Relaxed point defects in SnO2 (Pbcn)

Each is one defect in a periodic cell, named by the atoms that it adds and removes. Nearby atoms may have rearranged, and its site needn't be the most stable one. Unless it was free, the lattice is the bulk crystal's, which may come from another functional.

Ru in place of one Sn atom (O64RuSn31, charge -1, atomic moments summing to 1 μB), loosely relaxed in r2SCAN:
96
Lattice="9.4622 -5.7446 0 9.4622 5.7446 0 0 -5.7446 10.4772" pbc="T T T"
O 5.992 -3.491 0.398
O 10.728 -3.51 0.414
O 1.086 -0.6 0.416
O 5.836 -0.626 0.423
O 10.55 -0.615 0.412
O 15.269 -0.616 0.403
O 6.011 2.262 0.415
O 10.735 2.263 0.416
Ru 9.463 -4.872 1.308
Sn 7.12 -1.961 1.314
Sn 11.804 -1.961 1.304
Sn 2.352 -1.898 1.316
Sn 16.571 -1.898 1.3
Sn 4.742 0.948 1.312
Sn 9.462 0.95 1.308
Sn 14.184 0.949 1.304
O 8.201 -3.505 2.202
O 12.933 -3.49 2.217
O 3.655 -0.615 2.21
O 8.374 -0.614 2.202
O 13.09 -0.626 2.19
O 17.837 -0.599 2.198
O 8.19 2.265 2.197
O 12.913 2.263 2.198
O 5.804 -5.129 3.031
O 1.276 -2.257 3.037
O 6.007 -2.254 3.037
O 15.476 -2.243 3.026
O 5.828 0.624 3.039
O 10.548 0.625 3.032
O 10.562 -5.13 3.061
O 10.76 -2.233 3.056
Sn 9.473 -6.657 3.913
Sn 7.119 -3.826 3.902
Sn 11.81 -3.834 3.928
Sn 14.177 -0.954 3.917
Sn 4.741 -0.948 3.932
Sn 9.462 -0.948 3.923
Sn 7.103 1.94 3.919
Sn 11.828 1.929 3.921
O 8.357 -5.13 4.848
O 13.111 -5.13 4.83
O 3.462 -2.259 4.827
O 8.193 -2.252 4.826
O 12.921 -2.266 4.832
O 17.655 -2.24 4.814
O 8.372 0.623 4.813
O 13.094 0.614 4.824
O 5.812 -6.366 5.644
O 1.277 -3.49 5.644
O 6.014 -3.497 5.64
O 15.472 -3.486 5.643
O 10.554 -0.613 5.645
O 10.554 -6.363 5.663
O 10.737 -3.484 5.671
O 5.825 -0.618 5.655
Sn 7.1 -7.663 6.541
Sn 11.825 -7.676 6.549
Sn 4.731 -4.795 6.544
Sn 14.193 -4.791 6.545
Sn 7.1 -1.932 6.541
Sn 11.827 -1.919 6.549
Sn 9.461 0.948 6.537
Sn 9.463 -4.797 6.553
O 8.371 -6.357 7.446
O 13.101 -6.363 7.436
O 8.186 -3.49 7.447
O 12.916 -3.485 7.448
O 17.651 -3.484 7.422
O 8.371 -0.618 7.428
O 13.114 -0.621 7.447
O 3.449 -3.497 7.451
O 1.102 -5.13 8.244
O 6.006 -8.011 8.26
O 10.732 -7.997 8.266
O 5.828 -5.13 8.267
O 10.551 -5.122 8.278
O 15.275 -5.129 8.262
O 6.001 -2.259 8.264
O 10.734 -2.24 8.277
Sn 4.749 -6.7 9.174
Sn 9.462 -6.693 9.168
Sn 14.184 -6.693 9.16
Sn 2.343 -3.827 9.188
Sn 7.096 -3.818 9.169
Sn 11.822 -3.806 9.171
Sn 16.577 -3.835 9.165
Sn 9.451 -0.914 9.179
O 8.166 -7.978 10.038
O 17.825 -5.131 10.035
O 12.917 -8 10.056
O 3.658 -5.131 10.063
O 8.376 -5.121 10.061
O 13.096 -5.121 10.055
O 8.185 -2.258 10.056
O 12.91 -2.243 10.068

Ru in place of one Sn atom (O64RuSn31, charge +1, atomic moments summing to 2.8 μB), loosely relaxed in r2SCAN:
96
Lattice="9.4622 -5.7446 0 9.4622 5.7446 0 0 -5.7446 10.4772" pbc="T T T"
O 6.023 -3.49 0.423
O 1.061 -0.582 0.443
O 5.812 -0.614 0.407
O 10.542 -0.629 0.412
O 15.291 -0.609 0.4
O 5.999 2.261 0.404
O 10.734 2.272 0.411
O 10.671 -3.573 0.483
Ru 9.463 -4.858 1.306
Sn 2.379 -1.926 1.312
Sn 7.113 -1.911 1.278
Sn 11.813 -1.911 1.335
Sn 16.547 -1.926 1.3
Sn 4.729 0.949 1.305
Sn 14.194 0.949 1.308
Sn 9.462 0.954 1.306
O 8.255 -3.573 2.134
O 12.902 -3.49 2.192
O 3.635 -0.61 2.214
O 8.384 -0.629 2.202
O 13.113 -0.614 2.207
O 17.865 -0.582 2.17
O 8.19 2.272 2.203
O 12.926 2.261 2.21
O 5.844 -5.136 3.017
O 10.506 -5.104 2.951
O 6.051 -2.268 3.009
O 1.28 -2.242 3.029
O 15.479 -2.245 3.028
O 5.823 0.613 3.024
O 10.551 0.625 3.03
O 10.741 -2.245 3.053
Sn 9.462 -6.709 3.937
Sn 7.109 -3.829 3.918
Sn 11.838 -3.814 3.92
Sn 4.745 -0.96 3.92
Sn 9.466 -0.934 3.939
Sn 14.199 -0.943 3.932
Sn 7.093 1.923 3.925
Sn 11.831 1.924 3.932
O 8.4 -5.123 4.797
O 13.103 -5.132 4.813
O 3.464 -2.259 4.825
O 8.193 -2.263 4.81
O 12.926 -2.255 4.821
O 17.641 -2.253 4.822
O 8.369 0.62 4.828
O 13.109 0.62 4.822
O 10.568 -6.349 5.634
O 6.016 -3.49 5.639
O 10.744 -3.49 5.636
O 15.469 -3.489 5.649
O 5.823 -0.617 5.644
O 5.827 -6.352 5.65
O 1.27 -3.48 5.65
O 10.548 -0.61 5.666
Sn 4.731 -4.786 6.546
Sn 9.467 -4.788 6.541
Sn 14.193 -4.798 6.546
Sn 7.095 -1.925 6.541
Sn 11.837 -1.921 6.542
Sn 7.088 -7.666 6.551
Sn 11.83 -7.67 6.551
Sn 9.457 0.957 6.55
O 8.378 -6.355 7.425
O 13.103 -6.362 7.447
O 8.192 -3.479 7.44
O 12.917 -3.489 7.442
O 13.099 -0.607 7.44
O 3.446 -3.49 7.453
O 17.644 -3.489 7.455
O 8.357 -0.605 7.458
O 5.999 -8 8.271
O 10.731 -8.008 8.282
O 1.062 -5.122 8.295
O 5.815 -5.124 8.271
O 10.554 -5.125 8.265
O 15.283 -5.132 8.281
O 5.999 -2.259 8.268
O 10.746 -2.253 8.271
Sn 4.726 -6.687 9.16
Sn 9.459 -6.679 9.154
Sn 14.18 -6.705 9.172
Sn 2.352 -3.829 9.176
Sn 7.093 -3.82 9.16
Sn 11.831 -3.822 9.167
Sn 16.549 -3.814 9.172
Sn 9.465 -0.963 9.155
O 8.185 -7.99 10.04
O 12.875 -8.013 10.083
O 3.616 -5.136 10.075
O 8.372 -5.12 10.062
O 13.1 -5.132 10.068
O 17.88 -5.105 10.139
O 8.184 -2.242 10.063
O 12.909 -2.246 10.063

Ru in place of one Sn atom (O64RuSn31, charge +3, atomic moments summing to 1 μB), loosely relaxed in r2SCAN:
96
Lattice="9.4622 -5.7446 0 9.4622 5.7446 0 0 -5.7446 10.4772" pbc="T T T"
O 6.077 -3.494 0.449
O 5.774 -0.596 0.387
O 10.537 -0.644 0.412
O 15.315 -0.599 0.398
O 5.976 2.259 0.392
O 10.742 2.266 0.405
O 10.623 -3.68 0.549
O 1.029 -0.597 0.462
Ru 9.462 -4.884 1.306
Sn 2.401 -1.954 1.314
Sn 16.522 -1.955 1.299
Sn 7.084 -1.843 1.252
Sn 4.705 0.957 1.299
Sn 9.462 0.957 1.306
Sn 14.219 0.959 1.313
Sn 11.843 -1.841 1.363
O 8.3 -3.677 2.069
O 12.846 -3.495 2.163
O 3.611 -0.6 2.216
O 8.39 -0.644 2.203
O 13.154 -0.595 2.226
O 17.895 -0.595 2.151
O 8.182 2.266 2.209
O 12.947 2.26 2.222
O 10.492 -5.105 2.908
O 5.908 -5.147 3.004
O 1.276 -2.256 3.016
O 6.073 -2.273 2.989
O 10.714 -2.258 3.03
O 15.465 -2.265 3.026
O 5.814 0.604 3.005
O 10.563 0.61 3.023
Sn 11.847 -3.797 3.931
Sn 4.74 -0.959 3.916
Sn 7.079 1.903 3.934
Sn 11.838 1.915 3.939
Sn 9.467 -6.759 3.956
Sn 7.084 -3.813 3.957
Sn 9.468 -0.928 3.953
Sn 14.229 -0.94 3.95
O 8.448 -5.1 4.736
O 13.1 -5.125 4.805
O 3.461 -2.255 4.816
O 8.191 -2.264 4.809
O 17.624 -2.259 4.819
O 12.92 -2.235 4.808
O 8.37 0.618 4.835
O 13.139 0.629 4.811
O 10.571 -6.337 5.623
O 10.741 -3.476 5.626
O 5.822 -0.608 5.634
O 5.851 -6.328 5.656
O 1.27 -3.471 5.654
O 6.011 -3.472 5.655
O 15.461 -3.48 5.652
O 10.55 -0.595 5.682
Sn 11.837 -7.649 6.541
Sn 4.731 -4.777 6.546
Sn 9.473 -4.775 6.534
Sn 14.194 -4.797 6.545
Sn 11.842 -1.921 6.538
Sn 7.084 -7.666 6.554
Sn 7.089 -1.904 6.551
Sn 9.451 0.971 6.559
O 8.377 -6.342 7.41
O 3.453 -3.471 7.436
O 8.193 -3.47 7.438
O 12.927 -3.48 7.44
O 13.074 -0.583 7.436
O 13.103 -6.352 7.457
O 17.647 -3.475 7.466
O 8.355 -0.592 7.47
O 6.005 -7.979 8.283
O 10.735 -8.01 8.284
O 5.784 -5.114 8.282
O 10.553 -5.127 8.259
O 15.287 -5.125 8.287
O 6.003 -2.255 8.276
O 10.764 -2.26 8.271
O 1.013 -5.097 8.359
Sn 4.695 -6.684 9.142
Sn 9.457 -6.673 9.141
Sn 2.382 -3.813 9.133
Sn 9.46 -1.015 9.136
Sn 14.186 -6.703 9.175
Sn 7.086 -3.829 9.153
Sn 11.845 -3.841 9.158
Sn 16.539 -3.795 9.16
O 8.213 -8.005 10.063
O 12.852 -8.018 10.103
O 3.551 -5.148 10.089
O 8.359 -5.135 10.068
O 13.109 -5.141 10.087
O 8.186 -2.256 10.076
O 12.921 -2.264 10.065
O 17.895 -5.105 10.183

Co in place of one Sn atom (CoO64Sn31, charge -1), loosely relaxed in r2SCAN:
96
Lattice="9.4622 -5.7446 0 9.4622 5.7446 0 0 -5.7446 10.4772" pbc="T T T"
O 5.99 -3.493 0.401
O 5.849 -0.635 0.429
O 10.548 -0.612 0.415
O 15.263 -0.612 0.396
O 6.02 2.271 0.422
O 10.725 2.286 0.418
O 10.675 -3.556 0.457
O 1.064 -0.531 0.47
Co 9.462 -4.893 1.307
Sn 7.153 -1.983 1.304
Sn 11.773 -1.983 1.309
Sn 2.34 -1.867 1.315
Sn 16.585 -1.867 1.297
Sn 4.754 0.946 1.311
Sn 14.169 0.946 1.302
Sn 9.462 0.96 1.306
O 8.399 -6.275 2.144
O 8.251 -3.556 2.159
O 12.935 -3.493 2.213
O 3.663 -0.613 2.219
O 8.379 -0.613 2.199
O 13.078 -0.635 2.185
O 8.199 2.286 2.197
O 12.904 2.272 2.192
O 10.507 -5.104 2.944
O 5.792 -5.131 3.026
O 6.037 -2.264 3.025
O 1.28 -2.243 3.039
O 15.491 -2.227 3.02
O 5.837 0.627 3.043
O 10.541 0.634 3.035
O 10.761 -2.227 3.072
Sn 9.462 -6.641 3.874
Sn 11.794 -3.856 3.9
Sn 7.145 -3.845 3.868
Sn 4.755 -0.957 3.928
Sn 14.167 -0.959 3.915
Sn 9.459 -0.943 3.925
Sn 11.829 1.933 3.92
Sn 7.11 1.951 3.917
O 8.367 -5.136 4.839
O 13.107 -5.134 4.819
O 3.468 -2.264 4.83
O 8.195 -2.258 4.818
O 12.914 -2.28 4.825
O 17.656 -2.227 4.808
O 8.369 0.624 4.819
O 13.087 0.611 4.826
O 5.806 -6.372 5.645
O 10.561 -6.359 5.63
O 1.273 -3.496 5.647
O 6.027 -3.507 5.625
O 15.477 -3.49 5.644
O 10.739 -3.499 5.653
O 5.825 -0.622 5.657
O 10.544 -0.621 5.654
Sn 7.096 -7.668 6.546
Sn 4.731 -4.79 6.546
Sn 9.467 -4.804 6.547
Sn 14.194 -4.792 6.547
Sn 7.104 -1.94 6.54
Sn 11.83 -1.924 6.547
Sn 9.457 0.94 6.545
Sn 11.82 -7.685 6.551
O 8.382 -6.366 7.438
O 13.1 -6.368 7.434
O 8.188 -3.495 7.444
O 12.91 -3.491 7.448
O 17.647 -3.499 7.439
O 13.12 -0.628 7.446
O 3.434 -3.507 7.466
O 8.364 -0.615 7.461
O 6.011 -8.024 8.269
O 10.73 -8.002 8.274
O 1.094 -5.135 8.253
O 5.837 -5.133 8.267
O 10.555 -5.12 8.274
O 15.279 -5.134 8.274
O 5.994 -2.264 8.262
O 10.732 -2.227 8.285
Sn 4.758 -6.702 9.177
Sn 9.467 -6.688 9.167
Sn 14.171 -6.702 9.163
Sn 16.593 -3.856 9.192
Sn 2.317 -3.844 9.224
Sn 7.095 -3.811 9.172
Sn 11.816 -3.794 9.176
Sn 9.463 -0.897 9.218
O 8.166 -7.972 10.019
O 13.087 -5.118 10.049
O 12.89 -8.009 10.066
O 3.668 -5.132 10.066
O 8.382 -5.111 10.056
O 17.879 -5.105 10.147
O 8.183 -2.243 10.052
O 12.898 -2.227 10.072

Co in place of one Sn atom (CoO64Sn31, charge +1, atomic moments summing to 1.8 μB), loosely relaxed in r2SCAN:
96
Lattice="9.4622 -5.7446 0 9.4622 5.7446 0 0 -5.7446 10.4772" pbc="T T T"
O 6.043 -3.5 0.435
O 5.827 -0.618 0.404
O 10.536 -0.63 0.415
O 15.271 -0.609 0.396
O 6.003 2.272 0.409
O 10.728 2.289 0.414
O 10.621 -3.639 0.533
O 1.038 -0.534 0.482
Co 9.464 -4.889 1.304
Sn 2.36 -1.893 1.324
Sn 7.134 -1.914 1.268
Sn 11.792 -1.912 1.347
Sn 16.565 -1.892 1.289
Sn 4.744 0.95 1.304
Sn 9.462 0.966 1.307
Sn 14.18 0.951 1.308
O 8.425 -6.278 2.131
O 8.306 -3.637 2.083
O 12.88 -3.502 2.177
O 3.657 -0.611 2.217
O 8.389 -0.631 2.2
O 13.101 -0.617 2.209
O 8.195 2.289 2.2
O 12.921 2.272 2.205
O 10.491 -5.117 2.891
O 5.836 -5.136 3.015
O 6.08 -2.276 2.999
O 1.281 -2.245 3.037
O 15.485 -2.233 3.015
O 5.832 0.62 3.027
O 10.55 0.625 3.028
O 10.714 -2.256 3.054
Sn 9.462 -6.677 3.896
Sn 7.122 -3.843 3.908
Sn 11.806 -3.847 3.904
Sn 4.76 -0.964 3.921
Sn 14.192 -0.95 3.934
Sn 9.462 -0.925 3.944
Sn 7.098 1.941 3.922
Sn 11.833 1.927 3.93
O 8.398 -5.121 4.802
O 13.105 -5.133 4.806
O 3.474 -2.263 4.826
O 8.196 -2.264 4.803
O 12.905 -2.266 4.801
O 17.644 -2.231 4.809
O 8.367 0.627 4.827
O 13.106 0.616 4.822
O 10.569 -6.345 5.618
O 6.022 -3.493 5.633
O 10.74 -3.495 5.636
O 15.469 -3.484 5.647
O 5.827 -0.617 5.647
O 5.821 -6.357 5.652
O 1.273 -3.485 5.652
O 10.544 -0.613 5.669
Sn 11.824 -7.672 6.547
Sn 4.731 -4.782 6.546
Sn 9.467 -4.792 6.541
Sn 14.193 -4.794 6.545
Sn 7.1 -1.928 6.545
Sn 11.836 -1.925 6.538
Sn 7.09 -7.669 6.553
Sn 9.457 0.953 6.552
O 8.381 -6.358 7.424
O 13.098 -6.362 7.444
O 8.189 -3.484 7.44
O 12.918 -3.484 7.445
O 13.103 -0.612 7.439
O 3.441 -3.492 7.459
O 17.647 -3.494 7.456
O 8.356 -0.601 7.475
O 6.019 -8.01 8.289
O 10.729 -8.009 8.29
O 1.062 -5.118 8.294
O 5.818 -5.127 8.271
O 10.556 -5.117 8.267
O 15.28 -5.133 8.286
O 5.99 -2.263 8.267
O 10.744 -2.231 8.282
Sn 9.462 -6.67 9.149
Sn 4.733 -6.695 9.159
Sn 14.165 -6.709 9.17
Sn 2.343 -3.843 9.185
Sn 7.091 -3.818 9.162
Sn 11.826 -3.804 9.171
Sn 16.578 -3.845 9.186
Sn 9.464 -0.933 9.195
O 8.211 -8.002 10.038
O 12.847 -8.02 10.095
O 3.625 -5.138 10.078
O 8.372 -5.121 10.064
O 13.091 -5.126 10.065
O 8.182 -2.244 10.055
O 12.903 -2.233 10.076
O 17.896 -5.115 10.201

Co in place of one Sn atom (CoO64Sn31, charge +3, atomic moments summing to 1.9 μB), loosely relaxed in r2SCAN:
96
Lattice="9.4622 -5.7446 0 9.4622 5.7446 0 0 -5.7446 10.4772" pbc="T T T"
O 6.075 -3.503 0.45
O 5.806 -0.606 0.399
O 10.541 -0.624 0.413
O 15.283 -0.601 0.389
O 5.991 2.269 0.405
O 10.725 2.296 0.408
O 1.038 -0.548 0.488
O 10.596 -3.657 0.551
Co 9.462 -4.913 1.307
Sn 2.377 -1.908 1.325
Sn 7.12 -1.877 1.253
Sn 16.548 -1.907 1.288
Sn 4.726 0.955 1.299
Sn 9.462 0.974 1.307
Sn 14.197 0.956 1.314
Sn 11.805 -1.876 1.362
O 8.33 -3.657 2.065
O 17.888 -0.547 2.125
O 12.849 -3.504 2.163
O 3.641 -0.601 2.225
O 8.384 -0.624 2.201
O 13.12 -0.606 2.214
O 8.198 2.296 2.206
O 12.932 2.269 2.209
O 10.474 -5.115 2.869
O 5.863 -5.139 3.013
O 1.292 -2.252 3.042
O 6.09 -2.28 2.99
O 10.685 -2.265 3.038
O 15.48 -2.245 3.017
O 5.823 0.62 3.027
O 10.552 0.617 3.026
Sn 9.456 -6.71 3.899
Sn 7.114 -3.837 3.924
Sn 11.804 -3.828 3.906
Sn 4.763 -0.974 3.915
Sn 14.206 -0.951 3.937
Sn 7.097 1.937 3.929
Sn 11.84 1.908 3.928
Sn 9.458 -0.918 3.953
O 8.427 -5.111 4.769
O 13.1 -5.134 4.795
O 3.484 -2.273 4.827
O 8.191 -2.264 4.805
O 12.901 -2.258 4.789
O 17.644 -2.241 4.819
O 8.362 0.626 4.836
O 13.116 0.612 4.822
O 10.582 -6.335 5.599
O 6.016 -3.485 5.645
O 10.739 -3.488 5.628
O 5.822 -0.61 5.646
O 5.835 -6.351 5.653
O 1.281 -3.483 5.661
O 15.464 -3.479 5.65
O 10.537 -0.606 5.681
Sn 11.827 -7.656 6.546
Sn 4.732 -4.794 6.545
Sn 9.475 -4.785 6.534
Sn 14.192 -4.788 6.546
Sn 7.1 -1.911 6.546
Sn 11.838 -1.923 6.53
Sn 7.088 -7.668 6.56
Sn 9.451 0.958 6.558
O 8.389 -6.353 7.409
O 13.103 -6.355 7.447
O 3.45 -3.483 7.447
O 8.181 -3.483 7.432
O 12.922 -3.478 7.442
O 13.091 -0.606 7.438
O 17.648 -3.488 7.463
O 8.344 -0.592 7.494
O 6.025 -8.003 8.303
O 10.733 -8.009 8.288
O 1.037 -5.11 8.323
O 5.809 -5.133 8.271
O 10.561 -5.118 8.258
O 15.284 -5.132 8.299
O 5.978 -2.272 8.266
O 10.744 -2.241 8.273
Sn 9.467 -6.663 9.14
Sn 4.718 -6.695 9.155
Sn 14.16 -6.718 9.178
Sn 2.349 -3.837 9.168
Sn 7.085 -3.837 9.164
Sn 11.827 -3.807 9.164
Sn 16.583 -3.829 9.185
Sn 9.47 -0.965 9.193
O 8.171 -2.252 10.05
O 8.239 -8.009 10.054
O 12.835 -8.024 10.103
O 3.598 -5.14 10.079
O 8.37 -5.129 10.066
O 13.1 -5.124 10.065
O 12.909 -2.245 10.075
O 17.913 -5.114 10.221

Co in place of one Sn atom (CoO64Sn31, charge -2, atomic moments summing to 3 μB), relaxed in r2SCAN:
96
Lattice="9.4622 -5.7446 0 9.4622 5.7446 0 0 -5.7446 10.4772" pbc="T T T"
O 5.979 -3.486 0.389
O 10.757 -3.478 0.398
O 1.111 -0.612 0.4
O 5.844 -0.626 0.426
O 10.554 -0.605 0.411
O 15.266 -0.615 0.407
O 10.738 2.249 0.417
O 6.018 2.264 0.422
Co 9.462 -4.796 1.307
Sn 7.118 -1.969 1.323
Sn 11.805 -1.968 1.292
Sn 2.339 -1.883 1.303
Sn 16.585 -1.883 1.313
Sn 9.462 0.949 1.308
Sn 4.746 0.951 1.315
Sn 14.178 0.951 1.301
O 8.168 -3.477 2.216
O 12.946 -3.485 2.225
O 3.659 -0.615 2.206
O 8.372 -0.606 2.202
O 13.081 -0.626 2.188
O 17.815 -0.612 2.214
O 8.186 2.25 2.197
O 12.906 2.265 2.191
O 5.78 -5.127 3.038
O 1.28 -2.259 3.036
O 5.983 -2.251 3.045
O 15.461 -2.256 3.028
O 5.828 0.625 3.046
O 10.545 0.626 3.035
O 10.566 -5.13 3.062
O 10.768 -2.225 3.057
Sn 9.463 -6.637 3.876
Sn 7.116 -3.829 3.894
Sn 11.797 -3.846 3.921
Sn 9.46 -0.952 3.918
Sn 14.168 -0.962 3.915
Sn 4.735 -0.945 3.934
Sn 7.107 1.944 3.921
Sn 11.826 1.932 3.916
O 13.111 -5.129 4.834
O 3.458 -2.259 4.831
O 12.914 -2.273 4.836
O 8.193 -2.25 4.828
O 17.659 -2.24 4.815
O 8.371 0.619 4.817
O 13.087 0.612 4.826
O 8.345 -5.132 4.856
O 5.806 -6.372 5.645
O 1.279 -3.5 5.646
O 6.013 -3.498 5.641
O 15.474 -3.488 5.646
O 10.556 -0.617 5.639
O 10.54 -6.373 5.66
O 10.733 -3.488 5.674
O 5.825 -0.62 5.66
Sn 7.106 -7.665 6.538
Sn 11.818 -7.678 6.548
Sn 4.731 -4.795 6.545
Sn 9.461 -4.807 6.549
Sn 14.193 -4.791 6.545
Sn 7.108 -1.934 6.542
Sn 9.463 0.938 6.542
Sn 11.82 -1.92 6.554
O 13.101 -6.365 7.431
O 3.449 -3.498 7.45
O 8.182 -3.5 7.444
O 12.913 -3.489 7.445
O 17.653 -3.488 7.418
O 8.386 -0.629 7.431
O 13.121 -0.628 7.446
O 8.37 -6.362 7.451
O 1.116 -5.133 8.236
O 6.011 -8.018 8.257
O 10.732 -7.995 8.263
O 5.836 -5.133 8.266
O 10.552 -5.125 8.276
O 15.274 -5.128 8.259
O 6.005 -2.26 8.261
O 10.729 -2.241 8.277
Sn 4.758 -6.706 9.177
Sn 9.465 -6.697 9.173
Sn 14.191 -6.69 9.157
Sn 2.345 -3.83 9.197
Sn 7.098 -3.813 9.175
Sn 11.818 -3.802 9.171
Sn 16.59 -3.847 9.171
Sn 9.462 -0.894 9.217
O 8.158 -7.971 10.036
O 12.941 -7.995 10.048
O 13.096 -5.121 10.047
O 17.821 -5.132 10.03
O 3.682 -5.127 10.055
O 8.378 -5.12 10.058
O 8.183 -2.26 10.057
O 12.927 -2.257 10.065

Co in place of one Sn atom (CoO64Sn31, atomic moments summing to 1 μB), loosely relaxed in r2SCAN:
96
Lattice="9.4622 -5.7446 0 9.4622 5.7446 0 0 -5.7446 10.4772" pbc="T T T"
O 6.004 -3.494 0.407
O 5.837 -0.628 0.42
O 10.542 -0.629 0.417
O 15.269 -0.611 0.394
O 6.011 2.27 0.414
O 10.725 2.288 0.419
O 10.655 -3.615 0.5
O 1.032 -0.535 0.486
Co 9.462 -4.887 1.307
Sn 7.146 -1.961 1.282
Sn 11.78 -1.961 1.331
Sn 2.353 -1.884 1.323
Sn 16.572 -1.884 1.29
Sn 4.747 0.948 1.309
Sn 14.176 0.948 1.304
Sn 9.462 0.957 1.306
O 8.431 -6.279 2.128
O 8.271 -3.614 2.116
O 12.92 -3.493 2.207
O 3.657 -0.613 2.22
O 8.384 -0.629 2.198
O 13.089 -0.628 2.195
O 8.199 2.288 2.195
O 12.913 2.27 2.201
O 10.494 -5.096 2.926
O 5.821 -5.136 3.017
O 6.062 -2.273 3.011
O 1.281 -2.241 3.04
O 15.497 -2.224 3.018
O 5.836 0.623 3.034
O 10.543 0.632 3.033
O 10.743 -2.237 3.069
Sn 9.469 -6.656 3.893
Sn 7.142 -3.845 3.884
Sn 11.805 -3.844 3.907
Sn 4.76 -0.961 3.925
Sn 14.179 -0.953 3.922
Sn 9.462 -0.935 3.934
Sn 7.105 1.946 3.918
Sn 11.832 1.93 3.926
O 8.382 -5.133 4.824
O 13.106 -5.133 4.814
O 3.472 -2.263 4.828
O 8.197 -2.262 4.811
O 12.915 -2.271 4.82
O 17.653 -2.227 4.805
O 8.368 0.626 4.82
O 13.097 0.614 4.823
O 5.814 -6.363 5.647
O 10.57 -6.349 5.627
O 1.274 -3.488 5.649
O 6.026 -3.502 5.625
O 10.74 -3.494 5.648
O 15.475 -3.487 5.643
O 5.826 -0.619 5.652
O 10.544 -0.615 5.661
Sn 7.093 -7.666 6.546
Sn 4.731 -4.786 6.546
Sn 9.468 -4.796 6.547
Sn 14.193 -4.791 6.546
Sn 7.1 -1.935 6.541
Sn 11.832 -1.921 6.546
Sn 9.456 0.949 6.546
Sn 11.825 -7.68 6.551
O 8.382 -6.36 7.43
O 13.099 -6.365 7.439
O 8.188 -3.489 7.442
O 12.912 -3.487 7.449
O 17.647 -3.494 7.444
O 13.112 -0.619 7.444
O 3.436 -3.501 7.466
O 8.355 -0.605 7.464
O 6.011 -8.015 8.272
O 10.728 -8.007 8.281
O 1.08 -5.132 8.268
O 5.826 -5.129 8.269
O 10.555 -5.119 8.272
O 15.28 -5.133 8.28
O 5.99 -2.263 8.264
O 10.735 -2.228 8.287
Sn 4.746 -6.697 9.169
Sn 9.463 -6.679 9.158
Sn 14.165 -6.707 9.167
Sn 2.321 -3.844 9.208
Sn 7.092 -3.815 9.166
Sn 11.819 -3.799 9.175
Sn 16.582 -3.844 9.185
Sn 9.457 -0.912 9.198
O 8.183 -7.983 10.024
O 12.864 -8.019 10.082
O 3.639 -5.137 10.075
O 8.379 -5.114 10.059
O 13.087 -5.123 10.057
O 8.182 -2.241 10.051
O 12.892 -2.224 10.074
O 17.894 -5.097 10.165

Co in place of one Sn atom (CoO64Sn31, charge +2, atomic moments summing to 2.7 μB), loosely relaxed in r2SCAN:
96
Lattice="9.4622 -5.7446 0 9.4622 5.7446 0 0 -5.7446 10.4772" pbc="T T T"
O 6.074 -3.505 0.45
O 5.806 -0.611 0.397
O 10.535 -0.631 0.412
O 15.287 -0.602 0.392
O 5.992 2.268 0.403
O 10.731 2.287 0.408
O 10.597 -3.658 0.549
O 1.037 -0.547 0.487
Co 9.461 -4.915 1.309
Sn 2.375 -1.913 1.324
Sn 7.121 -1.879 1.255
Sn 16.551 -1.913 1.289
Sn 4.733 0.952 1.303
Sn 9.461 0.969 1.306
Sn 14.191 0.952 1.31
Sn 11.804 -1.878 1.358
O 8.326 -3.658 2.066
O 17.889 -0.548 2.128
O 12.847 -3.507 2.162
O 3.638 -0.602 2.222
O 8.391 -0.633 2.201
O 13.12 -0.611 2.217
O 8.193 2.287 2.206
O 12.932 2.267 2.211
O 10.474 -5.112 2.872
O 5.861 -5.137 3.009
O 1.283 -2.253 3.03
O 6.087 -2.275 2.99
O 10.694 -2.267 3.043
O 15.475 -2.243 3.014
O 5.824 0.616 3.02
O 10.556 0.617 3.025
Sn 9.46 -6.713 3.904
Sn 7.106 -3.832 3.929
Sn 11.815 -3.833 3.915
Sn 4.756 -0.964 3.921
Sn 14.207 -0.945 3.941
Sn 7.089 1.931 3.926
Sn 11.836 1.92 3.934
Sn 9.46 -0.918 3.951
O 8.425 -5.109 4.766
O 13.103 -5.13 4.804
O 3.473 -2.263 4.822
O 8.195 -2.263 4.804
O 12.901 -2.253 4.793
O 17.633 -2.238 4.811
O 8.365 0.628 4.832
O 13.117 0.619 4.819
O 10.57 -6.341 5.606
O 6.02 -3.484 5.642
O 10.74 -3.489 5.632
O 15.463 -3.478 5.649
O 5.827 -0.613 5.644
O 5.834 -6.346 5.654
O 1.271 -3.482 5.653
O 10.543 -0.608 5.676
Sn 11.827 -7.664 6.54
Sn 4.732 -4.778 6.546
Sn 9.47 -4.787 6.536
Sn 14.194 -4.794 6.546
Sn 11.839 -1.922 6.537
Sn 7.086 -7.668 6.556
Sn 7.099 -1.919 6.552
Sn 9.454 0.957 6.556
O 8.383 -6.353 7.415
O 13.098 -6.358 7.447
O 3.444 -3.484 7.449
O 8.191 -3.482 7.438
O 12.925 -3.478 7.443
O 13.093 -0.602 7.437
O 17.648 -3.489 7.46
O 8.356 -0.596 7.486
O 6.026 -7.997 8.301
O 10.73 -8.008 8.288
O 1.038 -5.109 8.326
O 5.806 -5.125 8.274
O 10.558 -5.117 8.261
O 15.283 -5.131 8.289
O 5.991 -2.262 8.27
O 10.754 -2.238 8.281
Sn 9.464 -6.664 9.141
Sn 4.718 -6.69 9.151
Sn 14.169 -6.709 9.171
Sn 2.358 -3.832 9.162
Sn 7.088 -3.824 9.159
Sn 11.835 -3.813 9.166
Sn 16.572 -3.836 9.177
Sn 9.466 -0.967 9.189
O 8.234 -8.014 10.051
O 12.838 -8.02 10.103
O 3.599 -5.138 10.083
O 8.365 -5.13 10.067
O 13.098 -5.13 10.071
O 8.181 -2.254 10.062
O 12.913 -2.242 10.077
O 17.911 -5.114 10.219
